Relaxed surfaces of WSi (P4/nmm)

Miller indices refer to the conventional cell with roughly a = 3.2 Å, c = 5.7 Å. A slab's termination, or an adsorbate's site, needn't be the most stable one. Unless it was free, the lattice is the bulk crystal's, which may come from another functional.

A (001) slab with CO added as an adsorbate (1 C, 1 O, 16 Si and 16 W atoms), relaxed in RPBE with the first 20 atoms held:
34
Lattice="6.3934 0 0 0 6.3934 0 0 0 24.621" pbc="T T F"
Si 2.398 2.398 6.244
Si 5.594 2.398 6.244
Si 2.398 5.594 6.244
Si 5.594 5.594 6.244
W 0.799 0.799 7.373
W 3.996 0.799 7.373
W 0.799 3.996 7.373
W 3.996 3.996 7.373
W 2.398 2.398 9.074
W 5.594 2.398 9.074
W 2.398 5.594 9.074
W 5.594 5.594 9.074
Si 0.799 0.799 10.349
Si 3.996 0.799 10.349
Si 0.799 3.996 10.349
Si 3.996 3.996 10.349
Si 2.398 2.398 11.772
Si 5.594 2.398 11.772
Si 2.398 5.594 11.772
Si 5.594 5.594 11.772
W 0.812 0.811 13.043
W 3.983 0.812 13.043
W 0.812 3.984 13.042
W 3.983 3.983 13.043
W 5.594 5.594 14.639
W 5.595 2.398 14.738
W 2.397 5.594 14.738
W 2.398 2.398 15.021
Si 0.714 0.714 15.886
Si 4.081 0.715 15.887
Si 0.714 4.081 15.887
Si 4.081 4.081 15.887
C 2.397 2.399 17.042
O 2.396 2.399 18.214

A (001) slab with CO added as an adsorbate (1 C, 1 O, 16 Si and 16 W atoms), relaxed in RPBE with the first 20 atoms held:
34
Lattice="6.3934 0 0 0 6.3934 0 0 0 24.621" pbc="T T F"
Si 2.398 2.398 6.244
Si 5.594 2.398 6.244
Si 2.398 5.594 6.244
Si 5.594 5.594 6.244
W 0.799 0.799 7.373
W 3.996 0.799 7.373
W 0.799 3.996 7.373
W 3.996 3.996 7.373
W 2.398 2.398 9.074
W 5.594 2.398 9.074
W 2.398 5.594 9.074
W 5.594 5.594 9.074
Si 0.799 0.799 10.349
Si 3.996 0.799 10.349
Si 0.799 3.996 10.349
Si 3.996 3.996 10.349
Si 2.398 2.398 11.772
Si 5.594 2.398 11.772
Si 2.398 5.594 11.772
Si 5.594 5.594 11.772
W 3.996 0.806 13.022
W 0.799 3.994 13.029
W 3.996 3.988 13.026
W 0.799 0.799 13.063
W 2.32 2.403 14.732
W 5.672 2.403 14.731
W 2.391 5.594 14.748
W 5.601 5.593 14.749
Si 3.995 0.82 15.801
Si 3.995 3.963 15.778
Si 0.799 4.33 16.139
Si 0.8 0.503 16.174
C 0.797 2.329 16.392
O 0.796 3.287 17.482

A (001) slab (16 Si and 16 W atoms), relaxed in RPBE with the first 20 atoms held:
32
Lattice="6.3934 0 0 0 6.3934 0 0 0 24.621" pbc="T T F"
Si 2.398 2.398 6.244
Si 5.594 2.398 6.244
Si 2.398 5.594 6.244
Si 5.594 5.594 6.244
W 0.799 0.799 7.373
W 3.996 0.799 7.373
W 0.799 3.996 7.373
W 3.996 3.996 7.373
W 2.398 2.398 9.074
W 5.594 2.398 9.074
W 2.398 5.594 9.074
W 5.594 5.594 9.074
Si 0.799 0.799 10.349
Si 3.996 0.799 10.349
Si 0.799 3.996 10.349
Si 3.996 3.996 10.349
Si 2.398 2.398 11.772
Si 5.594 2.398 11.772
Si 2.398 5.594 11.772
Si 5.594 5.594 11.772
W 0.799 0.799 13.049
W 3.996 0.799 13.049
W 0.799 3.996 13.049
W 3.996 3.996 13.049
W 2.397 2.398 14.747
W 5.595 2.398 14.746
W 2.398 5.595 14.743
W 5.594 5.594 14.744
Si 0.8 0.799 15.88
Si 3.995 0.799 15.881
Si 0.799 3.997 15.88
Si 3.995 3.997 15.881
